Relaxed structures from a DFT study of an adlayer of OH on Co(0001)

They can include metastable forms and reference structures, such as a clean host or a free molecule. Learned potentials proposed many of the starting structures, and made any amorphous part.

A slab (Co64H13O13, net moment 107.4 μB), relaxed in rev-vdW-DF2 with the first 32 atoms held:
90
Lattice="9.913 0 0 -4.9565 8.5849 0 0 0 22.5" pbc="T T F"
Co 0 1.431 6
Co 2.478 1.431 6
Co 4.957 1.431 6
Co 7.435 1.431 6
Co -1.239 3.577 6
Co 1.239 3.577 6
Co 3.717 3.577 6
Co 6.196 3.577 6
Co -2.478 5.723 6
Co 0 5.723 6
Co 2.478 5.723 6
Co 4.957 5.723 6
Co -3.717 7.87 6
Co -1.239 7.87 6
Co 1.239 7.87 6
Co 3.717 7.87 6
Co 1.239 0.715 8.001
Co 3.717 0.715 8.001
Co 6.196 0.715 8.001
Co 8.674 0.715 8.001
Co 0 2.862 8.001
Co 2.478 2.862 8.001
Co 4.957 2.862 8.001
Co 7.435 2.862 8.001
Co -1.239 5.008 8.001
Co 1.239 5.008 8.001
Co 3.717 5.008 8.001
Co 6.196 5.008 8.001
Co -2.478 7.154 8.001
Co 0 7.154 8.001
Co 2.478 7.154 8.001
Co 4.957 7.154 8.001
Co -0.013 1.427 10.04
Co 4.96 1.439 10.027
Co 7.45 1.441 10.005
Co -1.261 3.587 9.999
Co 1.239 3.591 10.035
Co 3.716 3.589 10.044
Co 6.189 3.565 10.018
Co -2.476 5.706 10.013
Co 0.006 5.715 10.04
Co 2.475 5.698 9.984
Co 4.95 5.728 10.04
Co -3.741 7.875 10.022
Co -1.232 7.872 10.046
Co 1.224 7.869 9.981
Co 3.731 7.883 10.01
Co 2.482 1.442 10.069
Co 2.475 7.113 11.836
Co 0.023 2.867 11.948
Co -2.523 7.159 11.887
Co 6.195 0.65 11.959
Co 1.273 0.726 12.05
Co 4.824 2.82 12.025
Co 7.426 2.85 12.039
Co 1.293 5.04 12.031
Co -1.207 5.085 12.025
Co 3.687 5.057 11.988
Co 6.175 5.067 11.985
Co 8.724 0.612 12.072
Co 3.752 0.659 12.102
Co 2.474 2.886 12.127
Co 0.015 7.134 12.113
Co 4.946 7.162 12.132
O 1.111 2.211 13.246
O 0.2 8.552 13.234
O 7.371 1.301 13.262
O -1.156 3.61 13.294
O 6.068 3.608 13.267
O 6.11 6.283 13.501
O 2.506 0.072 13.571
O -0.95 6.281 13.557
O 3.687 2.606 13.729
O 4.336 8.186 13.749
O 1.248 5.07 14.041
H -0.179 5.819 14.032
H -2.139 7.828 14.007
H 3.331 1.787 14.143
O 3.76 5.116 14.108
H 5.393 5.964 14.103
H 7.229 0.898 14.201
H 6.011 3.525 14.236
H 3.798 4.113 14.236
H -4.73 8.469 14.152
H -1.023 3.503 14.254
H 1.185 4.122 14.28
H 2.753 5.281 14.265
H 3.057 8.084 15
H 1.496 7.943 15.176
O 2.256 8.51 15.412

A slab (Co64H13O13, net moment 108.2 μB), relaxed in rev-vdW-DF2 with the first 32 atoms held:
90
Lattice="9.913 0 0 -4.9565 8.5849 0 0 0 22.5" pbc="T T F"
Co 0 1.431 6
Co 2.478 1.431 6
Co 4.957 1.431 6
Co 7.435 1.431 6
Co -1.239 3.577 6
Co 1.239 3.577 6
Co 3.717 3.577 6
Co 6.196 3.577 6
Co -2.478 5.723 6
Co 0 5.723 6
Co 2.478 5.723 6
Co 4.957 5.723 6
Co -3.717 7.87 6
Co -1.239 7.87 6
Co 1.239 7.87 6
Co 3.717 7.87 6
Co 1.239 0.715 8.001
Co 3.717 0.715 8.001
Co 6.196 0.715 8.001
Co 8.674 0.715 8.001
Co 0 2.862 8.001
Co 2.478 2.862 8.001
Co 4.957 2.862 8.001
Co 7.435 2.862 8.001
Co -1.239 5.008 8.001
Co 1.239 5.008 8.001
Co 3.717 5.008 8.001
Co 6.196 5.008 8.001
Co -2.478 7.154 8.001
Co 0 7.154 8.001
Co 2.478 7.154 8.001
Co 4.957 7.154 8.001
Co 2.461 1.434 9.999
Co 4.965 1.457 10.031
Co -1.226 3.557 10.02
Co 1.221 3.567 10.02
Co 3.745 3.588 10.033
Co -2.511 5.703 10.02
Co 0.009 5.73 9.992
Co 2.489 5.716 9.966
Co -3.728 7.896 10.019
Co -1.219 7.854 10.011
Co 1.23 7.892 10.005
Co 3.736 7.894 10.023
Co -0.011 1.449 10.099
Co 7.436 1.414 10.051
Co 6.183 3.587 10.066
Co 4.965 5.728 10.073
Co 3.684 0.691 11.881
Co 2.523 2.873 11.896
Co -1.246 5.034 11.93
Co 1.283 5.022 11.912
Co -2.452 7.13 11.924
Co 2.458 7.117 11.872
Co 6.098 0.678 12.046
Co 7.362 2.854 11.959
Co 3.683 5.029 11.968
Co 5.021 7.131 12.043
Co 1.319 0.707 12.055
Co 0.049 7.135 12.106
Co 8.685 0.671 12.167
Co 4.901 2.846 12.193
Co 0.128 2.959 12.245
Co 6.111 5.024 12.232
O -1.388 3.712 13.231
O -1.2 6.337 13.17
O 3.585 7.62 13.218
O 0.163 1.418 13.439
O 7.295 1.441 13.361
O 2.606 0.227 13.626
O 3.401 2.636 13.565
O 5.732 3.78 13.749
O 1.114 4.363 13.735
O 6.056 6.502 13.681
O 0.544 8.208 13.658
H 3.145 1.766 13.963
H -2.694 7.979 14.028
H 3.318 6.205 14.141
H -0.334 8.404 14.053
H 6.991 1.036 14.198
H -1.607 3.973 14.206
H 4.89 4.068 14.181
H 2.557 4.785 14.23
H 0.39 4.87 14.152
O 3.475 5.222 14.159
H 5.338 6.317 14.318
H 0.447 1.355 14.369
H 6.804 4.209 15.053
H -2.245 5.475 15.212
O -2.26 4.531 15.471

A slab (Co64H13O13, net moment 108.5 μB), relaxed in rev-vdW-DF2 with the first 32 atoms held:
90
Lattice="9.913 0 0 -4.9565 8.5849 0 0 0 22.5" pbc="T T F"
Co 0 1.431 6
Co 2.478 1.431 6
Co 4.957 1.431 6
Co 7.435 1.431 6
Co -1.239 3.577 6
Co 1.239 3.577 6
Co 3.717 3.577 6
Co 6.196 3.577 6
Co -2.478 5.723 6
Co 0 5.723 6
Co 2.478 5.723 6
Co 4.957 5.723 6
Co -3.717 7.87 6
Co -1.239 7.87 6
Co 1.239 7.87 6
Co 3.717 7.87 6
Co 1.239 0.715 8.001
Co 3.717 0.715 8.001
Co 6.196 0.715 8.001
Co 8.674 0.715 8.001
Co 0 2.862 8.001
Co 2.478 2.862 8.001
Co 4.957 2.862 8.001
Co 7.435 2.862 8.001
Co -1.239 5.008 8.001
Co 1.239 5.008 8.001
Co 3.717 5.008 8.001
Co 6.196 5.008 8.001
Co -2.478 7.154 8.001
Co 0 7.154 8.001
Co 2.478 7.154 8.001
Co 4.957 7.154 8.001
Co 0.024 1.434 10.039
Co 2.475 1.383 10.039
Co 4.942 1.433 10.021
Co 7.446 1.439 9.97
Co -1.247 3.595 10
Co 1.241 3.609 9.973
Co 3.748 3.59 9.986
Co 6.19 3.573 10.005
Co -2.473 5.702 10.029
Co 2.488 5.737 10.047
Co -1.233 7.873 10.041
Co 1.229 7.854 10.004
Co -0.005 5.722 10.07
Co 4.949 5.73 10.081
Co -3.776 7.885 10.066
Co 3.699 7.864 10.065
Co 2.46 2.852 11.824
Co 6.224 0.737 11.886
Co 8.681 0.757 11.914
Co 0.042 2.931 11.939
Co -2.56 7.2 11.887
Co 4.878 2.784 12.039
Co 7.487 2.832 11.969
Co 3.681 4.914 12.009
Co 1.275 5.027 11.993
Co 6.217 5.045 12.017
Co 3.733 0.738 12.123
Co -1.214 5.069 12.113
Co -0.05 7.143 12.073
Co 2.489 7.153 12.107
Co 4.88 7.069 12.211
Co 1.056 0.754 12.392
O 1.152 8.047 13.137
O 6.201 3.488 13.236
O 1.429 2.452 13.252
O -1.148 3.396 13.413
O -2.46 8.451 13.399
O 6.064 6.222 13.57
O -0.92 6.296 13.605
O 9.322 0.906 13.728
O 3.562 7.166 13.731
O 4.171 1.858 13.762
H -0.957 2.571 13.956
O 3.756 4.684 13.995
H 9.055 0.024 14.119
H 3.238 1.944 14.06
O 1.262 4.914 14.118
H -2.283 7.803 14.116
H 6.373 3.059 14.156
H 0.975 3.972 14.195
H 5.501 5.662 14.156
H -0.191 5.917 14.157
H 3.633 6.301 14.204
H 4.052 3.79 14.257
H 2.289 4.836 14.252
H 5.487 1.624 14.927
H 6.995 1.263 15.129
O 6.342 1.966 15.306

A slab (Co64H13O13, net moment 108.6 μB), relaxed in rev-vdW-DF2 with the first 32 atoms held:
90
Lattice="9.913 0 0 -4.9565 8.5849 0 0 0 22.5" pbc="T T F"
Co 0 1.431 6
Co 2.478 1.431 6
Co 4.957 1.431 6
Co 7.435 1.431 6
Co -1.239 3.577 6
Co 1.239 3.577 6
Co 3.717 3.577 6
Co 6.196 3.577 6
Co -2.478 5.723 6
Co 0 5.723 6
Co 2.478 5.723 6
Co 4.957 5.723 6
Co -3.717 7.87 6
Co -1.239 7.87 6
Co 1.239 7.87 6
Co 3.717 7.87 6
Co 1.239 0.715 8.001
Co 3.717 0.715 8.001
Co 6.196 0.715 8.001
Co 8.674 0.715 8.001
Co 0 2.862 8.001
Co 2.478 2.862 8.001
Co 4.957 2.862 8.001
Co 7.435 2.862 8.001
Co -1.239 5.008 8.001
Co 1.239 5.008 8.001
Co 3.717 5.008 8.001
Co 6.196 5.008 8.001
Co -2.478 7.154 8.001
Co 0 7.154 8.001
Co 2.478 7.154 8.001
Co 4.957 7.154 8.001
Co -0.001 1.444 9.976
Co 2.502 1.449 10.026
Co 7.449 1.419 10.014
Co -1.242 3.567 9.997
Co 1.238 3.581 10.044
Co 3.729 3.561 10.026
Co -2.488 5.723 10.029
Co -0.006 5.73 10.005
Co 2.455 5.746 9.992
Co 4.967 5.743 10.034
Co -3.73 7.835 10.027
Co -1.256 7.883 10.043
Co 1.23 7.885 9.996
Co 4.966 1.442 10.078
Co 6.19 3.556 10.063
Co 3.717 7.841 10.055
Co 1.258 0.655 11.857
Co 8.774 0.675 11.902
Co 1.24 5.035 11.942
Co 3.673 5.038 11.859
Co 6.262 0.747 12.004
Co 0.083 2.819 12.032
Co 7.452 2.809 12.009
Co 6.165 4.952 11.96
Co -1.231 5.05 11.959
Co 2.468 7.139 12.043
Co -0.045 7.159 11.997
Co 3.727 0.75 12.058
Co 2.411 2.86 12.069
Co 4.902 2.852 12.229
Co -2.566 7.034 12.188
Co 4.853 7.113 12.427
O -1.085 6.338 13.236
O 2.348 0.105 13.346
O -1.187 3.682 13.256
O 3.466 3.939 13.399
O 0.995 7.921 13.388
O 7.077 1.689 13.599
O 1.216 2.481 13.648
O 9.36 0.37 13.744
O 4.507 1.498 13.729
O 5.894 4.02 13.77
O -3.764 6.612 13.804
O 3.353 6.621 13.751
H 5.462 0.006 13.95
H 7.895 1.229 13.932
H 0.145 1.012 14.027
H 4.305 4 13.963
H 6.404 3.24 14.105
H 1.231 3.336 14.138
O 1.197 5.176 14.101
H -2.946 8.123 14.088
H 3.694 1.742 14.216
H -1.197 3.855 14.217
H 2.057 5.693 14.216
H 6.091 5.69 14.159
H 0.456 5.817 14.213
H 3.499 7.444 14.275

A slab (Co64H13O13, net moment 109.9 μB), relaxed in rev-vdW-DF2 with the first 32 atoms held:
90
Lattice="9.913 0 0 -4.9565 8.5849 0 0 0 22.5" pbc="T T F"
Co 0 1.431 6
Co 2.478 1.431 6
Co 4.957 1.431 6
Co 7.435 1.431 6
Co -1.239 3.577 6
Co 1.239 3.577 6
Co 3.717 3.577 6
Co 6.196 3.577 6
Co -2.478 5.723 6
Co 0 5.723 6
Co 2.478 5.723 6
Co 4.957 5.723 6
Co -3.717 7.87 6
Co -1.239 7.87 6
Co 1.239 7.87 6
Co 3.717 7.87 6
Co 1.239 0.715 8.001
Co 3.717 0.715 8.001
Co 6.196 0.715 8.001
Co 8.674 0.715 8.001
Co 0 2.862 8.001
Co 2.478 2.862 8.001
Co 4.957 2.862 8.001
Co 7.435 2.862 8.001
Co -1.239 5.008 8.001
Co 1.239 5.008 8.001
Co 3.717 5.008 8.001
Co 6.196 5.008 8.001
Co -2.478 7.154 8.001
Co 0 7.154 8.001
Co 2.478 7.154 8.001
Co 4.957 7.154 8.001
Co 0.032 1.444 10.021
Co 2.485 1.397 10.017
Co 7.436 1.43 10.038
Co -1.264 3.583 10.024
Co 1.228 3.613 9.977
Co 3.753 3.58 9.972
Co 6.202 3.561 10.014
Co -2.476 5.713 10.021
Co 2.483 5.734 10.037
Co 4.944 5.727 10.043
Co -3.761 7.894 10.04
Co -1.232 7.873 10.013
Co 1.225 7.867 10.036
Co 3.698 7.864 10.035
Co 4.98 1.422 10.053
Co -0.01 5.729 10.061
Co 2.466 2.873 11.808
Co 8.758 0.728 11.893
Co -2.594 7.217 11.927
Co 4.892 2.835 12.048
Co 0.056 2.907 11.962
Co 3.678 4.916 11.983
Co 1.259 5.036 11.983
Co 6.181 5.003 11.962
Co 6.253 0.724 12.072
Co 3.716 0.757 12.051
Co 7.423 2.805 12.113
Co -1.237 5.087 12.081
Co -0.136 7.105 12.066
Co 2.532 7.114 12.072
Co 4.894 7.089 12.105
Co 1.126 0.809 12.372
O 1.464 2.512 13.274
O -1.143 3.581 13.324
O 1.144 7.797 13.28
O 6.049 3.687 13.418
O 6.255 6.3 13.389
O -2.387 8.515 13.378
O 4.29 1.794 13.624
O -0.384 0.796 13.732
O -1.041 6.26 13.726
O 3.658 7.11 13.669
O 7.035 1.535 13.762
O 3.685 4.681 13.945
H 7.965 1.276 14.016
H 3.456 2.163 13.988
H 6.362 2.867 13.955
H -2.886 6.178 13.997
H 3.772 6.162 14.032
H 1.105 3.891 14.109
H 4.374 8.453 14.052
H 4.534 4.275 14.221
O 1.22 4.887 14.161
H -0.277 5.851 14.2
H 1.288 8.033 14.217
H -2.014 8.19 14.22
H -1.128 3.463 14.291
H 2.222 4.904 14.347

A slab (Co64H14O14, net moment 107 μB), relaxed in rev-vdW-DF2 with the first 32 atoms held:
92
Lattice="9.913 0 0 -4.9565 8.5849 0 0 0 22.5" pbc="T T F"
Co 0 1.431 6
Co 2.478 1.431 6
Co 4.957 1.431 6
Co 7.435 1.431 6
Co -1.239 3.577 6
Co 1.239 3.577 6
Co 3.717 3.577 6
Co 6.196 3.577 6
Co -2.478 5.723 6
Co 0 5.723 6
Co 2.478 5.723 6
Co 4.957 5.723 6
Co -3.717 7.87 6
Co -1.239 7.87 6
Co 1.239 7.87 6
Co 3.717 7.87 6
Co 1.239 0.715 8.001
Co 3.717 0.715 8.001
Co 6.196 0.715 8.001
Co 8.674 0.715 8.001
Co 0 2.862 8.001
Co 2.478 2.862 8.001
Co 4.957 2.862 8.001
Co 7.435 2.862 8.001
Co -1.239 5.008 8.001
Co 1.239 5.008 8.001
Co 3.717 5.008 8.001
Co 6.196 5.008 8.001
Co -2.478 7.154 8.001
Co 0 7.154 8.001
Co 2.478 7.154 8.001
Co 4.957 7.154 8.001
Co 0.026 1.44 10.03
Co 2.487 1.405 9.972
Co 4.961 1.412 9.979
Co 7.444 1.448 9.987
Co 1.23 3.587 10.001
Co 3.722 3.611 9.957
Co 6.218 3.595 10.026
Co 2.461 5.703 10.015
Co -1.219 7.864 10.026
Co 1.247 7.863 10.004
Co 3.749 7.883 10.023
Co -1.253 3.584 10.06
Co -2.504 5.699 10.052
Co -0.02 5.703 10.081
Co 4.934 5.75 10.126
Co -3.737 7.869 10.06
Co 4.899 2.869 11.835
Co 2.522 2.819 11.853
Co -2.457 7.129 11.903
Co 2.558 7.114 11.868
Co 6.243 0.705 11.979
Co 8.723 0.748 11.968
Co -0.012 2.865 11.992
Co 3.658 4.939 12.038
Co 1.366 0.682 12.068
Co 3.759 0.732 12.059
Co 7.415 2.822 12.114
Co 1.241 5.004 12.104
Co -1.311 5.107 12.128
Co 0.152 7.113 12.082
Co 6.084 5.078 12.161
Co 4.867 7.144 12.495
O 5.022 0.031 13.11
O 1.389 3.391 13.171
O 5.947 3.429 13.289
O 0.078 0.366 13.402
O -1.231 3.604 13.385
O 7.396 1.082 13.453
O 0.728 6.076 13.618
O -1.811 6.499 13.641
O 2.689 0.863 13.661
O 3.141 7.25 13.674
H 7.594 0.187 13.894
O 5.702 6.045 13.89
O 3.526 4.755 13.961
H -0.145 5.949 14.068
H -2.671 6.208 14.076
H 3.041 6.344 14.093
H -2.144 8.552 14.057
H 5.576 3.046 14.164
H 2.786 4.168 14.206
H 0.126 0.85 14.278
H -1.195 3.371 14.336
H 4.992 5.486 14.308
H 0.868 2.699 14.672
H 4.038 1.793 14.768
H 5.443 1.27 15.074
O 4.875 2.051 15.227
O 0.276 2.224 15.323
H 0.784 2.128 16.145

A slab (Co64H14O14, net moment 110.4 μB), relaxed in rev-vdW-DF2 with the first 32 atoms held:
92
Lattice="9.913 0 0 -4.9565 8.5849 0 0 0 22.5" pbc="T T F"
Co 0 1.431 6
Co 2.478 1.431 6
Co 4.957 1.431 6
Co 7.435 1.431 6
Co -1.239 3.577 6
Co 1.239 3.577 6
Co 3.717 3.577 6
Co 6.196 3.577 6
Co -2.478 5.723 6
Co 0 5.723 6
Co 2.478 5.723 6
Co 4.957 5.723 6
Co -3.717 7.87 6
Co -1.239 7.87 6
Co 1.239 7.87 6
Co 3.717 7.87 6
Co 1.239 0.715 8.001
Co 3.717 0.715 8.001
Co 6.196 0.715 8.001
Co 8.674 0.715 8.001
Co 0 2.862 8.001
Co 2.478 2.862 8.001
Co 4.957 2.862 8.001
Co 7.435 2.862 8.001
Co -1.239 5.008 8.001
Co 1.239 5.008 8.001
Co 3.717 5.008 8.001
Co 6.196 5.008 8.001
Co -2.478 7.154 8.001
Co 0 7.154 8.001
Co 2.478 7.154 8.001
Co 4.957 7.154 8.001
Co 2.504 1.449 10.01
Co 4.968 1.446 10.039
Co 7.438 1.43 9.997
Co -0.009 1.457 9.997
Co -1.242 3.572 10.011
Co 3.724 3.556 10.023
Co 6.171 3.575 10.032
Co -2.475 5.72 10.045
Co 0.005 5.715 10.024
Co 2.468 5.712 10.021
Co 4.953 5.726 10.05
Co -3.727 7.844 10.017
Co -1.243 7.88 10.028
Co 1.243 7.867 9.974
Co 3.719 7.869 10.043
Co 1.233 3.579 10.062
Co 1.259 0.724 11.835
Co 6.196 0.649 11.934
Co 7.436 2.878 11.948
Co 3.76 0.729 12.021
Co 8.74 0.727 11.96
Co -1.204 4.994 12.026
Co 1.238 5.013 12.004
Co 3.705 4.995 11.984
Co 6.204 5.057 12.023
Co 2.476 7.119 11.998
Co 0.014 7.152 11.988
Co 0.024 2.865 12.109
Co 2.411 2.867 12.085
Co 4.949 2.825 12.154
Co -2.464 7.155 12.156
Co 4.937 7.236 12.234
O 2.415 0.145 13.337
O 7.385 1.406 13.299
O 6.199 6.345 13.315
O 6.234 3.742 13.423
O 3.585 6.339 13.352
O -1.107 6.406 13.374
O 3.539 3.668 13.499
O 1.231 7.659 13.456
O 1.21 2.376 13.623
O -1.073 3.746 13.581
O 9.533 0.117 13.678
O 4.587 1.426 13.755
H 7.983 0.941 13.949
H 1.223 6.768 13.949
H 0.342 0.708 13.993
H 3.925 2.921 14.043
H 7.064 3.699 13.966
O 1.17 5.114 14.017
H 2.918 0.505 14.103
H 5.401 1.016 14.112
H -0.352 4.209 14.088
H 1.203 3.191 14.176
H 2.077 4.896 14.309
H 3.904 6.24 14.316
H -0.971 6.377 14.339
H 5.602 6.082 14.915
H 4.846 4.913 15.579
O 4.866 5.887 15.561

A slab (Co64H14O14, net moment 106.5 μB), relaxed in rev-vdW-DF2 with the first 32 atoms held:
92
Lattice="9.913 0 0 -4.9565 8.5849 0 0 0 22.5" pbc="T T F"
Co 0 1.431 6
Co 2.478 1.431 6
Co 4.957 1.431 6
Co 7.435 1.431 6
Co -1.239 3.577 6
Co 1.239 3.577 6
Co 3.717 3.577 6
Co 6.196 3.577 6
Co -2.478 5.723 6
Co 0 5.723 6
Co 2.478 5.723 6
Co 4.957 5.723 6
Co -3.717 7.87 6
Co -1.239 7.87 6
Co 1.239 7.87 6
Co 3.717 7.87 6
Co 1.239 0.715 8.001
Co 3.717 0.715 8.001
Co 6.196 0.715 8.001
Co 8.674 0.715 8.001
Co 0 2.862 8.001
Co 2.478 2.862 8.001
Co 4.957 2.862 8.001
Co 7.435 2.862 8.001
Co -1.239 5.008 8.001
Co 1.239 5.008 8.001
Co 3.717 5.008 8.001
Co 6.196 5.008 8.001
Co -2.478 7.154 8.001
Co 0 7.154 8.001
Co 2.478 7.154 8.001
Co 4.957 7.154 8.001
Co 3.726 3.588 9.95
Co 2.48 1.396 10.04
Co 4.951 1.421 10.008
Co 7.445 1.439 9.99
Co -1.261 3.582 10.014
Co 1.225 3.579 9.962
Co 6.206 3.574 10.029
Co -2.502 5.7 10.029
Co -0.024 5.733 10.049
Co 2.489 5.713 10.002
Co -1.206 7.893 10.035
Co 1.245 7.861 10.037
Co 3.729 7.861 10.007
Co 0.011 1.432 10.056
Co 4.954 5.727 10.065
Co -3.739 7.893 10.071
Co -2.406 7.147 11.85
Co 4.857 2.844 11.892
Co 2.494 2.871 11.868
Co 1.24 5.012 11.926
Co 8.683 0.629 11.973
Co 6.184 0.686 11.986
Co 0.008 2.92 11.97
Co 3.681 4.955 11.966
Co 2.506 7.077 11.954
Co 7.434 2.835 12.108
Co -1.262 5.05 12.057
Co 6.133 5.028 12.086
Co 3.748 0.735 12.232
Co 5.002 7.113 12.161
Co 1.318 0.735 12.313
Co 0.039 7.12 12.255
O 7.436 1.224 13.168
O 1.331 2.543 13.189
O 5.09 0.147 13.283
O 5.947 3.454 13.335
O 1.465 6.252 13.329
O 9.765 0.011 13.403
O -1.137 3.633 13.366
O -1.571 6.421 13.522
O 5.822 6.126 13.72
O 2.661 0.542 13.835
H -2.416 6.164 13.993
H 2.673 5.435 14.139
O 3.509 4.886 14.168
H 5.078 5.688 14.199
H -2.039 8.237 14.164
H 6.063 3.327 14.293
H -0.675 3.815 14.263
H 4.395 8.571 14.328
H 3.285 4.012 14.611
H 7.617 0.547 14.774
H 2.676 1.864 14.901
H 0.593 5.143 14.903
H 1.023 3.732 15.441
O 0.267 4.364 15.406
O 8.148 0.065 15.464
O 2.743 2.674 15.499
H 2.736 7.795 15.564
H 3.202 2.388 16.305

A slab (Co64H16O16, net moment 102.4 μB), relaxed in rev-vdW-DF2 with the first 32 atoms held:
96
Lattice="9.913 0 0 -4.9565 8.5849 0 0 0 22.5" pbc="T T F"
Co 0 1.431 6
Co 2.478 1.431 6
Co 4.957 1.431 6
Co 7.435 1.431 6
Co -1.239 3.577 6
Co 1.239 3.577 6
Co 3.717 3.577 6
Co 6.196 3.577 6
Co -2.478 5.723 6
Co 0 5.723 6
Co 2.478 5.723 6
Co 4.957 5.723 6
Co -3.717 7.87 6
Co -1.239 7.87 6
Co 1.239 7.87 6
Co 3.717 7.87 6
Co 1.239 0.715 8.001
Co 3.717 0.715 8.001
Co 6.196 0.715 8.001
Co 8.674 0.715 8.001
Co 0 2.862 8.001
Co 2.478 2.862 8.001
Co 4.957 2.862 8.001
Co 7.435 2.862 8.001
Co -1.239 5.008 8.001
Co 1.239 5.008 8.001
Co 3.717 5.008 8.001
Co 6.196 5.008 8.001
Co -2.478 7.154 8.001
Co 0 7.154 8.001
Co 2.478 7.154 8.001
Co 4.957 7.154 8.001
Co 4.969 1.443 9.948
Co 2.467 1.409 9.989
Co 7.451 1.443 10.044
Co 6.197 3.536 10.024
Co 1.21 3.578 9.988
Co 3.731 3.585 9.954
Co -2.465 5.747 10.005
Co -0.016 5.74 10.002
Co 2.495 5.714 9.95
Co 4.941 5.739 10.044
Co -1.241 7.842 10.014
Co 1.223 7.86 9.988
Co 3.728 7.857 10.031
Co 0.027 1.455 10.062
Co -1.25 3.566 10.128
Co -3.739 7.873 10.145
Co 2.477 2.891 11.834
Co 6.262 4.967 11.828
Co 3.766 0.715 11.851
Co 1.234 5.04 11.864
Co 8.762 0.643 11.968
Co 6.184 0.684 11.966
Co 4.885 2.835 12.036
Co 3.692 4.941 12.05
Co 2.474 7.095 11.985
Co -0.01 7.154 12.027
Co -1.249 5.058 12.071
Co -2.484 7.16 12.127
Co 1.328 0.788 12.334
Co 7.493 2.808 12.34
Co 0.012 2.91 12.3
Co 5.013 7.053 12.343
O 2.365 8.495 13.104
O 2.813 0.077 13.216
O 0.142 4.601 13.221
O 3.474 6.264 13.235
O 5.938 1.956 13.312
O 1.538 2.349 13.275
O -2.556 4.49 13.418
O 4.452 3.991 13.48
O 0.023 0.169 13.562
O -3.561 6.605 13.82
O -1.172 2.324 13.876
H 6.884 5.229 13.955
H -0.391 0.954 14.064
H 5.562 1.728 14.247
H 3.807 3.697 14.201
O -0.072 7.192 14.25
H -0.872 6.654 14.408
H -3.679 7.378 14.41
H -1.205 3.11 14.457
H 2.63 6.019 14.699
H 0.684 6.659 14.673
H 2.114 2.87 14.818
H 7.557 0.14 15.03
H 4.524 0.349 15.149
O 2.805 3.218 15.443
O 4.851 1.209 15.506
O 2.009 5.989 15.478
H 4.073 1.791 15.675
H 2.468 4.086 15.771
O 7.525 0.025 16.007
H 2.245 6.831 15.956
H 6.739 0.544 16.266

A slab (Co64H16O16, net moment 110.6 μB), relaxed in rev-vdW-DF2 with the first 32 atoms held:
96
Lattice="9.913 0 0 -4.9565 8.5849 0 0 0 22.5" pbc="T T F"
Co 0 1.431 6
Co 2.478 1.431 6
Co 4.957 1.431 6
Co 7.435 1.431 6
Co -1.239 3.577 6
Co 1.239 3.577 6
Co 3.717 3.577 6
Co 6.196 3.577 6
Co -2.478 5.723 6
Co 0 5.723 6
Co 2.478 5.723 6
Co 4.957 5.723 6
Co -3.717 7.87 6
Co -1.239 7.87 6
Co 1.239 7.87 6
Co 3.717 7.87 6
Co 1.239 0.715 8.001
Co 3.717 0.715 8.001
Co 6.196 0.715 8.001
Co 8.674 0.715 8.001
Co 0 2.862 8.001
Co 2.478 2.862 8.001
Co 4.957 2.862 8.001
Co 7.435 2.862 8.001
Co -1.239 5.008 8.001
Co 1.239 5.008 8.001
Co 3.717 5.008 8.001
Co 6.196 5.008 8.001
Co -2.478 7.154 8.001
Co 0 7.154 8.001
Co 2.478 7.154 8.001
Co 4.957 7.154 8.001
Co 4.944 1.423 9.949
Co 6.186 3.502 9.926
Co 3.705 3.582 9.934
Co 2.469 1.372 9.968
Co 0.031 1.494 10.044
Co 1.183 3.632 10.043
Co 4.97 5.691 10.029
Co -2.442 5.766 9.96
Co 2.446 5.765 10.046
Co -1.235 7.85 9.995
Co 3.742 7.841 10.007
Co 1.273 7.904 9.981
Co 7.498 1.443 10.086
Co 0.007 5.714 10.09
Co -3.776 7.912 10.181
Co -1.287 3.602 10.259
Co 2.444 2.772 11.761
Co 6.592 4.726 11.787
Co 3.754 0.667 11.893
Co 6.09 0.789 11.93
Co 4.918 2.807 11.914
Co 3.466 4.86 11.927
Co 9.307 0.413 11.995
Co -2.528 7.071 12.015
Co 0.134 7.185 11.967
Co 2.622 7.181 12.131
Co 0.038 2.778 12.202
Co 5.051 6.747 12.213
Co -1.071 4.983 12.385
Co 1.275 5.085 12.494
Co 1.588 0.751 12.614
Co 7.567 2.68 12.605
O 5.04 4.522 12.893
O 7.668 0.493 12.974
O -1.143 6.786 13.148
O 1.255 6.88 13.336
O 1.584 2.544 13.425
O 5.806 2.07 13.46
O -2.509 4.46 13.6
O -3.528 6.696 13.704
O 3.788 6.804 13.72
O 3.253 0.577 13.82
O 2.733 4.572 13.841
H 5.002 4.465 13.869
O 0.244 0.304 13.964
H 7.502 0.432 13.985
O -0.978 2.455 13.97
H 2.018 3.303 13.982
H -2.913 5.307 13.99
H -1.505 8.214 14.012
O 0.075 4.717 14.056
H 4.123 7.643 14.145
H -3.758 7.503 14.232
H -0.14 1.179 14.289
H 2.972 5.428 14.279
H 5.419 2.031 14.382
H -0.737 3.324 14.39
H -0.015 5.587 14.492
H 1.556 7.753 14.948
H 3.872 1.284 15.099
O 1.994 8.502 15.421
H 6.218 0.477 15.755
O 4.58 1.627 15.75
H 4.164 2.291 16.323
